Relaxed structures from a DFT study of interstitial H near the interface of amorphous Al2O3 on amorphous InGaZn4O7

They can include metastable forms and reference structures, such as a clean host or a free molecule. Learned potentials proposed many of the starting structures, and made any amorphous part.

A periodic cell (Al104Ga22HIn22O310Zn88, charge +1), relaxed in HSE06:
547
Lattice="11 11 0 -11 11 0 0 0 25.5228" pbc="T T T"
Zn 3.574 4.386 0.034
Al -7.38 12.34 0.041
Al 3.622 12.344 0.021
Zn 3.573 15.385 0.035
Zn 0.561 1.343 0.17
O -2.436 7.763 0.166
Zn 0.561 12.345 0.162
O -5.481 14.879 0.163
O 5.519 14.878 0.157
O -2.435 18.76 0.165
Al -0.308 4.589 0.326
Zn 2.255 6.962 0.339
Al -0.309 15.59 0.324
Zn 2.256 17.958 0.332
Zn -0.477 7.906 0.409
Zn -5.906 8.636 0.361
Zn 5.098 8.633 0.358
Zn -0.476 18.908 0.417
Ga -4.354 11.5 0.498
Ga 6.647 11.495 0.492
O -3.994 9.731 0.565
O 7.005 9.726 0.56
In -3.423 5.829 0.654
In -3.42 16.83 0.655
O -7.797 8.833 0.761
O 3.208 8.837 0.758
O 3.005 5.612 1.419
O -4.986 7.205 1.417
O 6.019 7.201 1.416
Zn -2.38 13.306 1.401
Zn 8.622 13.292 1.405
O 3.001 16.613 1.418
O -7.03 12.846 1.701
O 3.963 12.861 1.68
O -0.557 1.561 1.818
O -0.563 12.562 1.808
O -3.221 3.978 2.048
O -0.122 4.481 2.11
O 0.878 7.603 2.092
In -3.249 8.452 2.101
In 7.752 8.456 2.099
O -4.124 12.364 2.103
O 6.872 12.355 2.099
O -3.224 14.991 2.053
O -0.129 15.48 2.108
O 0.868 18.603 2.095
In 5.73 14.192 2.247
In -5.271 14.199 2.258
Zn 4.47 6.523 2.372
Zn 4.463 17.528 2.373
O -2.342 6.586 2.546
Zn 1.374 5.704 2.562
Zn -8.631 8.893 2.588
Zn 2.381 8.897 2.588
Zn 1.365 16.703 2.558
O -2.328 17.598 2.556
Zn -0.305 10.9 2.754
Zn 10.71 10.902 2.774
O -1.457 9.352 2.943
O -1.461 20.365 2.939
O -9.311 10.682 3.049
O 1.679 10.687 3.024
Ga 3.063 11.97 3.033
Zn 0.345 2.796 3.149
Ga -7.925 11.958 3.062
Zn 0.335 13.797 3.147
O 4.874 4.874 3.304
O 4.87 15.868 3.284
Zn -0.498 7.693 3.523
Zn -0.519 18.69 3.528
In -2.05 4.82 3.62
O -7.201 7.923 3.619
O 3.802 7.916 3.615
O -4.029 9.592 3.626
O 6.96 9.585 3.624
In -2.059 15.828 3.634
O 2.187 2.44 3.805
O 2.179 13.444 3.792
O -6.59 11.009 3.88
O 4.388 11.024 3.855
Zn 6.299 11.645 3.855
Zn -4.682 11.659 3.864
O 5.555 13.55 4.349
O 1.964 5.468 4.443
Zn 5.308 8.924 4.438
Zn -5.698 8.954 4.42
O -5.439 13.548 4.357
O 1.96 16.457 4.438
In 3.445 3.861 4.63
Ga -2.351 10.007 4.588
Ga 8.642 10.008 4.583
In 3.448 14.855 4.621
O -0.778 3.408 4.678
O -0.789 14.398 4.681
Zn -5.217 5.678 4.797
O -0.722 11.165 4.761
O 10.28 11.161 4.775
Zn -5.24 16.712 4.83
O 0.936 8.404 4.867
O 0.918 19.389 4.868
O -1.034 6.326 5.014
O -1.036 17.306 5.026
Zn 2.619 7.32 5.074
Zn -9.949 10.34 5.103
Zn 1.06 10.361 5.061
Zn 2.592 18.309 5.055
O -3.4 5.002 5.273
O -3.416 16.015 5.281
O -3.316 11.422 5.361
O 7.674 11.421 5.352
O -4.648 7.342 5.508
O 6.344 7.362 5.559
In 0.391 4.835 5.73
Zn 4.225 11.432 5.747
In 0.389 15.829 5.732
O -2.084 8.639 5.8
Zn -6.738 11.411 5.774
O -2.08 19.628 5.772
Ga -2.867 6.855 5.879
Zn -1.582 12.536 5.931
Zn 9.413 12.523 5.942
Ga -2.878 17.862 5.903
O -6.359 15.636 6.086
O 4.643 15.643 6.074
O -5.839 9.707 6.226
O 5.104 9.732 6.189
O -8.607 11.187 6.226
O 2.364 11.182 6.228
In -4.554 14.223 6.181
In 6.444 14.205 6.179
In -0.242 7.952 6.572
In -0.261 18.944 6.588
O 1.797 3.573 6.676
O 1.785 14.564 6.679
O 3.214 18.722 6.839
O 3.229 7.731 6.855
Zn -4.33 10.801 6.931
Zn 6.628 10.807 6.907
Zn 1.505 1.651 7.022
O -5.623 12.447 7.03
O 5.351 12.452 7.011
Zn -5.767 8.012 7.117
Zn 1.496 12.642 7.05
O -2.809 13.464 7.143
Zn 5.299 8.131 7.234
O 8.183 13.447 7.151
O 0.551 6.157 7.411
O 0.558 17.158 7.417
Zn -8.289 9.57 7.488
Zn 2.7 9.57 7.488
O -0.305 1.458 7.605
O -0.321 12.44 7.624
O 0.729 20.393 7.603
O -2.292 6.888 7.714
O 0.707 9.371 7.659
O -2.274 17.911 7.728
Zn 4.681 5.119 7.972
Zn 4.68 16.101 7.971
Zn 2.305 6.795 8.247
O -4.754 15.032 8.2
O 6.255 15.042 8.184
Zn 2.3 17.79 8.253
Ga 1.962 3.834 8.526
O -5.394 6.769 8.516
O 5.6 6.759 8.539
O 6.76 9.672 8.462
Zn -1.299 13.873 8.541
Ga 1.964 14.828 8.528
Zn -1.304 2.856 8.554
O -4.074 9.851 8.585
Zn -6.777 12.205 8.572
Zn 4.23 12.176 8.58
Zn 0.022 10.823 8.694
Zn 0.023 21.826 8.662
Zn -3.688 5.631 8.809
Zn -4.013 13.344 8.785
Zn 6.991 13.367 8.807
Zn -3.695 16.632 8.828
O -7.172 10.31 8.919
O 3.819 10.297 8.921
O -8.448 13.124 8.909
O 2.551 13.115 8.904
Zn -0.743 5.713 8.95
Zn -0.749 16.731 8.953
O 3.108 5.12 9.112
In -2.616 8.498 9.083
In 8.319 8.525 9.121
O 3.112 16.118 9.107
O -2.211 15.48 9.346
O 0.392 4.008 9.429
O -2.215 4.479 9.352
O 0.391 15.007 9.426
O 9.493 10.126 9.718
O -1.516 10.118 9.815
O 2.394 7.718 9.887
O 5.678 12.412 9.934
O 2.43 18.714 9.895
Zn -5.349 10.256 10.009
O -5.323 12.402 9.953
Zn 5.712 10.257 10.107
O 8.558 13.05 10.086
O -2.45 13.058 10.082
O -0.545 7.129 10.257
O -9.827 10.964 10.264
O 1.17 10.98 10.289
O -0.511 18.111 10.283
O -3.455 7.153 10.407
Zn -5.461 7.298 10.38
Zn 5.535 7.288 10.402
O -3.452 18.104 10.412
In -8.152 9.617 10.701
In 2.859 9.614 10.697
Ga 8.567 11.382 10.842
Ga -2.36 11.425 10.854
In -8.871 12.694 10.985
In 2.155 12.704 10.995
Ga -2.578 3.683 11.115
Ga 1.091 7.268 11.063
Ga -2.577 14.706 11.105
Ga 1.123 18.259 11.078
Zn 3.456 5.137 11.222
O -6.173 8.903 11.229
O 4.774 8.855 11.247
Zn 3.484 16.115 11.229
Zn 0.403 4.407 11.395
O 7.17 10.417 11.401
Ga -5.615 13.528 11.372
Ga 5.407 13.474 11.401
O -4.395 14.919 11.357
O 6.604 14.9 11.365
Zn 0.411 15.408 11.389
Zn -0.22 20.964 11.407
Zn -0.174 10.003 11.459
O -7.308 14.205 11.514
O 3.709 14.192 11.5
O -3.878 10.637 11.624
Zn -2.012 6.944 11.712
Zn -1.998 17.968 11.717
O -7.532 11.317 11.824
O 3.487 11.32 11.827
O -1.406 4.944 11.853
O -6.041 6.174 11.929
O 4.941 6.154 11.949
O -1.398 15.939 11.856
O 1.213 19.815 12.045
O 1.697 5.778 12.059
O 1.214 8.808 12.056
H -4.364 11.316 12.141
O 1.725 16.765 12.064
O 0.733 2.669 12.168
O -1.195 11.441 12.239
O 9.806 11.436 12.178
O 0.737 13.67 12.174
O -1.561 8.647 12.641
O -1.582 19.656 12.653
Zn -4.537 5.302 12.787
Zn -4.528 16.326 12.78
O -2.533 2.641 12.894
O -2.551 13.627 12.877
Zn -6.246 7.872 12.973
Zn 4.731 7.865 12.986
Zn 7.752 9.584 13.036
Ga -0.804 1.981 13.137
O -5.294 12.535 13.05
O 5.636 12.639 13.137
Zn -3.129 9.526 13.194
Ga -0.803 13.028 13.172
Al -6.88 11.539 13.412
Al 4.13 11.534 13.425
O -3.005 6.248 13.619
O -3.005 17.242 13.624
Zn 0.059 8.569 13.709
Zn 0.032 19.582 13.699
Zn -1.344 5.281 13.81
Zn -1.327 16.311 13.807
O 3.007 7.543 13.895
O 3.031 18.542 13.878
Al 2.005 6.084 14.045
Al 2.027 17.075 14.038
O -4.641 8.343 14.116
O 6.345 8.336 14.107
Ga -3.879 13.433 14.12
Ga 7.123 13.424 14.121
Zn -6.699 14.315 14.088
Zn 4.322 14.252 14.099
Zn 1.576 2.696 14.161
O 2.711 4.444 14.244
O 0.222 6.671 14.249
Zn 1.593 13.685 14.161
O 2.736 15.43 14.241
O 0.237 17.671 14.237
O -6.766 9.998 14.34
O 4.234 9.988 14.346
O -7.76 12.709 14.264
O 3.206 12.658 14.302
O -4.838 15.053 14.324
O 6.191 15.072 14.348
O 0.223 1.248 14.42
O -0.469 3.734 14.406
O 0.211 12.264 14.445
O -0.5 14.729 14.399
O -3.783 10.65 14.637
O 7.219 10.644 14.619
O 1.249 20.634 14.841
Al -8.137 8.923 14.95
O 1.249 9.642 14.855
Al -3.444 7.3 14.997
Al 2.865 8.929 14.963
Al -3.438 18.322 14.983
Al -5.215 9.776 15.282
Al 5.798 9.769 15.262
Al -10.626 11.003 15.565
Al 0.374 11.012 15.577
O -1.978 7.846 15.843
O -3.204 12.899 15.771
O 7.807 12.892 15.771
O -1.964 18.828 15.851
O 4.336 5.691 16.013
O 1.822 6.013 16.003
O -1.285 10.43 15.963
O 9.72 10.425 15.961
Al -2.867 11.197 16.009
Al 8.132 11.184 15.99
O 4.345 16.688 16.019
O 1.835 17.016 15.99
Al -0.239 3.78 16.122
Al 0.194 6.71 16.074
Al -0.242 14.774 16.113
Al -5.114 15.779 16.07
Al 5.893 15.77 16.073
Al 0.202 17.712 16.063
Al 2.952 4.446 16.163
O -4.203 6.372 16.246
O 4.596 14.246 16.173
O -6.404 14.254 16.175
Al 2.963 15.441 16.155
O -4.205 17.379 16.228
O 1.495 3.26 16.267
O 1.491 14.264 16.262
O -0.9 5.426 16.596
O -7.813 8.422 16.593
O 3.18 8.414 16.605
O -5.666 11.169 16.566
O 5.333 11.164 16.562
O -0.889 16.423 16.585
O -4.644 8.902 16.713
O 6.37 8.903 16.703
O -3.601 4.157 16.985
Al -1.275 8.97 16.974
O -3.601 15.166 16.969
Al -1.268 19.965 16.97
O 0.324 8.194 17.072
O -10.084 11.545 17.063
O 0.9 11.55 17.082
Al -6.156 12.79 17.125
Al 4.842 12.781 17.122
O 0.335 19.194 17.066
O -1.156 13.881 17.249
O -1.149 2.883 17.256
Al 3.506 6.498 17.412
Al 3.51 17.489 17.415
Al 1.619 2.004 17.542
Al 1.619 13.009 17.541
Al 7.963 13.534 17.532
Al -3.037 13.552 17.536
Al -2.446 16.371 17.541
Al -2.448 5.358 17.559
O -3.264 11.014 17.739
O 7.74 11.015 17.731
Al -4.583 7.457 17.807
Al 6.416 7.459 17.795
Al 1.916 8.651 17.843
Al 1.925 19.655 17.833
O 3.065 4.732 17.941
O -7.712 12.536 17.946
O 3.285 12.535 17.945
O 3.064 15.729 17.937
Al -4.917 10.247 17.992
Al 6.085 10.246 17.981
O -4.827 13.348 18.212
O 6.17 13.339 18.212
O -5.982 6.562 18.446
O 5.019 6.561 18.437
O -3.219 6.596 18.571
O 2.411 7.193 18.63
O -3.22 17.599 18.56
O 2.416 18.198 18.625
O -1.518 9.436 18.672
O -1.514 20.434 18.667
O -8.781 10.038 18.841
O 2.214 10.037 18.843
O 1.093 2.944 18.933
O 1.091 13.95 18.93
Al -0.802 3.074 19.111
O -1.83 4.577 19.11
O -5.013 8.821 19.087
O 5.982 8.82 19.077
O -2.21 12.904 19.092
O 8.79 12.9 19.093
Al -0.802 14.078 19.106
O -1.835 15.578 19.094
Al -2.056 11.145 19.248
Al 8.943 11.14 19.241
O -5.909 11.137 19.327
O 5.088 11.133 19.323
Al -7.67 11.341 19.253
Al 3.328 11.339 19.251
Al 2.511 4.188 19.495
Al 2.51 15.19 19.494
Al -5.26 14.103 19.727
Al 5.741 14.101 19.723
O -4.549 4.694 20.058
O 1.137 5.292 20.077
Al -5.81 5.932 20.086
Al 5.188 5.934 20.079
O 0.729 8.414 20.147
Al -0.997 8.509 20.067
O -7.055 14.109 20.107
O 3.945 14.111 20.107
O -4.55 15.697 20.053
O 1.136 16.297 20.072
Al -2.821 16.63 20.147
O 0.731 19.413 20.146
Al -0.995 19.509 20.062
Al -2.821 5.629 20.159
Al 2.027 6.957 20.337
O -0.328 11.256 20.264
O 10.674 11.253 20.261
Al 2.027 17.96 20.333
Al -9.82 10.147 20.421
Al 1.178 10.149 20.423
O -1.672 7.004 20.468
O -1.672 18.002 20.459
O 3.571 5.576 20.639
Al -5.954 8.641 20.575
Al 5.045 8.643 20.568
O -3.243 10.811 20.559
O 7.756 10.807 20.554
O 3.569 16.578 20.638
O -8.554 11.423 20.788
O 2.445 11.423 20.787
O -0.466 3.025 20.948
Al -4.893 11.347 20.867
Al 6.106 11.345 20.858
O -0.47 14.032 20.944
O -7.683 8.333 20.974
O 3.317 8.331 20.974
O -5.095 13.071 21.149
O 5.905 13.068 21.146
O -5.143 7.156 21.194
O 5.856 7.157 21.188
Al 0.572 4.357 21.425
Al 0.569 15.364 21.421
O -1.479 9.192 21.647
O -1.48 20.189 21.642
Al -0.251 1.423 21.669
O -5.702 9.988 21.66
O 5.299 9.988 21.654
Al -0.254 12.431 21.668
Al -6.742 13.632 21.848
Al 4.261 13.632 21.846
O 2.19 3.759 22.044
O -2.628 5.551 22.025
O 2.185 14.766 22.04
O -2.627 16.55 22.017
O 1.839 6.638 22.138
O 1.838 17.64 22.135
Al -1.973 7.299 22.191
Al -2.59 10.491 22.226
Al 8.408 10.489 22.222
Al -1.972 18.298 22.183
O -10.053 10.079 22.355
O 0.948 10.08 22.357
Al 3.286 5.333 22.507
O -1.763 12.131 22.524
O 9.238 12.127 22.522
Al 3.283 16.336 22.505
Al -8.649 11.321 22.577
Al 2.35 11.322 22.576
Al -8.02 8.067 22.741
Al 2.984 8.066 22.741
O -7.041 12.149 22.77
O 3.959 12.15 22.769
O -6.286 15.078 22.822
O 4.715 15.081 22.817
O 1.07 1.616 22.935
O 1.068 12.62 22.931
O -0.213 4.82 22.958
O -3.366 7.933 23.01
O 7.635 7.929 23.006
O -4.161 11.326 22.988
O 6.84 11.323 22.986
O -0.215 15.821 22.957
Al -5.023 7.216 23.083
Al 5.978 7.213 23.078
O -6.787 6.826 23.161
O 4.215 6.823 23.16
Al -2.042 4.586 23.338
O -0.562 7.496 23.27
Al -2.045 15.59 23.335
O -0.564 18.494 23.264
Al -0.383 9.311 23.363
Al -5.932 10.567 23.382
Al 5.071 10.564 23.377
O -3.442 14.383 23.398
O 7.561 14.381 23.398
Al -0.384 20.309 23.362
O -7.743 9.848 23.479
O 3.259 9.846 23.475
Al -3.101 12.663 23.542
Al 7.901 12.66 23.541
Al 0.82 6.357 23.644
Al 0.817 17.359 23.642
Al 1.651 3.265 23.769
Al 1.647 14.271 23.763
O -2.034 9.949 23.89
O 8.965 9.945 23.886
Al -4.955 15.216 24.001
Al 6.046 15.216 23.997
O 2.283 5.09 24.085
O -5.244 8.869 24.082
O 5.757 8.865 24.077
O 2.281 16.094 24.084
O -4.464 5.878 24.214
O 1.939 7.87 24.208
O -4.462 16.877 24.213
O 1.936 18.872 24.206
Al -3.298 8.892 24.547
Al 7.702 8.887 24.543
O -7.992 13.729 24.773
O 3.01 13.735 24.758
Al -8.881 9.57 24.993
Al 2.122 9.57 24.989
O 0.39 3.168 25.085
O -1.92 4.749 25.118
O 0.301 9.539 25.074
O -5.951 11.409 25.079
O 5.051 11.408 25.072
O 0.391 14.171 25.083
O -1.922 15.747 25.116
O 0.299 20.539 25.073
O -2.987 12.476 25.265
O 8.018 12.47 25.264
O 0.352 6.156 25.415
O 0.349 17.157 25.413
O -8.823 11.313 25.509
O 2.178 11.317 25.494
